Relaxed structures: Cs2AgRhCl6

Biaxial strain was applied to Cs2AgRhCl6 in the (10-10) plane. Positive strain is tensile. Indices refer to the conventional cell of the ordered crystal (P-3m1). The atoms and the rest of the lattice relaxed, so that the only stress is the imposed one.

Cs2AgRhCl6 (P-3m1), -2% biaxial strain in the (10-10) plane, relaxed in r2SCAN:
{"group": "C2/m", "cell": {"a": 12.599, "b": 7.07, "c": 6.415, "beta": 90.98}, "sites": [["Ag", "2a", 0, 0, 0], ["Cl", "4i", 0.1558, 0, 0.2962], ["Cl", "8j", 0.0787, 0.2395, 0.7112], ["Cs", "4i", 0.1665, 0.5, 0.2548], ["Rh", "2c", 0, 0, 0.5]]}

Cs2AgRhCl6 (P-3m1), -2% biaxial strain in the (10-10) plane, relaxed in PBEsol:
{"group": "C2/m", "cell": {"a": 12.408, "b": 6.966, "c": 6.403, "beta": 91.08}, "sites": [["Ag", "2a", 0, 0, 0], ["Cl", "4i", 0.1552, 0, 0.296], ["Cl", "8j", 0.0787, 0.2388, 0.7117], ["Cs", "4i", 0.1659, 0.5, 0.2686], ["Rh", "2c", 0, 0, 0.5]]}

Cs2AgRhCl6 (P-3m1), -1% biaxial strain in the (10-10) plane, relaxed in r2SCAN:
{"group": "C2/m", "cell": {"a": 12.547, "b": 7.143, "c": 6.481, "beta": 90.49}, "sites": [["Ag", "2a", 0, 0, 0], ["Cl", "4i", 0.1558, 0, 0.2942], ["Cl", "8j", 0.0783, 0.2366, 0.7094], ["Cs", "4i", 0.1666, 0.5, 0.2616], ["Rh", "2c", 0, 0, 0.5]]}

Cs2AgRhCl6 (P-3m1), -1% biaxial strain in the (10-10) plane, relaxed in PBEsol:
{"group": "C2/m", "cell": {"a": 12.36, "b": 7.037, "c": 6.469, "beta": 90.57}, "sites": [["Ag", "2a", 0, 0, 0], ["Cl", "4i", 0.1551, 0, 0.2939], ["Cl", "8j", 0.0782, 0.2357, 0.7099], ["Cs", "4i", 0.1662, 0.5, 0.2759], ["Rh", "2c", 0, 0, 0.5]]}

Cs2AgRhCl6 (P-3m1), +1% biaxial strain in the (10-10) plane, relaxed in r2SCAN:
{"group": "C2/m", "cell": {"a": 12.455, "b": 7.287, "c": 6.613, "beta": 90.26}, "sites": [["Ag", "2a", 0, 0, 0], ["Cl", "4i", 0.1557, 0, 0.7085], ["Cl", "8j", 0.0777, 0.2308, 0.2937], ["Cs", "4i", 0.1664, 0.5, 0.7246], ["Rh", "2c", 0, 0, 0.5]]}

Cs2AgRhCl6 (P-3m1), +1% biaxial strain in the (10-10) plane, relaxed in PBEsol:
{"group": "C2/m", "cell": {"a": 12.266, "b": 7.179, "c": 6.6, "beta": 90.17}, "sites": [["Ag", "2a", 0, 0, 0], ["Cl", "4i", 0.1549, 0, 0.709], ["Cl", "8j", 0.0774, 0.2298, 0.2931], ["Cs", "4i", 0.1663, 0.5, 0.7104], ["Rh", "2c", 0, 0, 0.5]]}

Cs2AgRhCl6 (P-3m1), +2% biaxial strain in the (10-10) plane, relaxed in r2SCAN:
{"group": "C2/m", "cell": {"a": 12.411, "b": 7.359, "c": 6.678, "beta": 90.55}, "sites": [["Ag", "2a", 0, 0, 0], ["Cl", "4i", 0.1556, 0, 0.7094], ["Cl", "8j", 0.0774, 0.228, 0.2951], ["Cs", "4i", 0.1662, 0.5, 0.7176], ["Rh", "2c", 0, 0, 0.5]]}

Cs2AgRhCl6 (P-3m1), +2% biaxial strain in the (10-10) plane, relaxed in PBEsol:
{"group": "C2/m", "cell": {"a": 12.221, "b": 7.25, "c": 6.666, "beta": 90.26}, "sites": [["Ag", "2a", 0, 0, 0], ["Cl", "4i", 0.1545, 0, 0.7095], ["Cl", "8j", 0.0774, 0.2269, 0.2942], ["Cs", "4i", 0.1659, 0.5, 0.704], ["Rh", "2c", 0, 0, 0.5]]}

Cs2AgRhCl6 (P-3m1), +2% biaxial strain in the (10-10) plane, other dimensions held, relaxed in r2SCAN:
{"group": "C2/m", "cell": {"a": 12.496, "b": 7.359, "c": 6.678, "beta": 90.0}, "sites": [["Ag", "2a", 0, 0, 0], ["Cl", "4i", 0.1542, 0, 0.7074], ["Cl", "8j", 0.0774, 0.2279, 0.2943], ["Cs", "4i", 0.1658, 0.5, 0.7161], ["Rh", "2c", 0, 0, 0.5]]}

Cs2AgRhCl6 (P-3m1), +2% biaxial strain in the (10-10) plane, other dimensions held, relaxed in PBEsol:
{"group": "C2/m", "cell": {"a": 12.311, "b": 7.25, "c": 6.665, "beta": 90.0}, "sites": [["Ag", "2a", 0, 0, 0], ["Cl", "4i", 0.1533, 0, 0.7084], ["Cl", "8j", 0.0772, 0.2268, 0.2938], ["Cs", "4i", 0.1658, 0.5, 0.7024], ["Rh", "2c", 0, 0, 0.5]]}
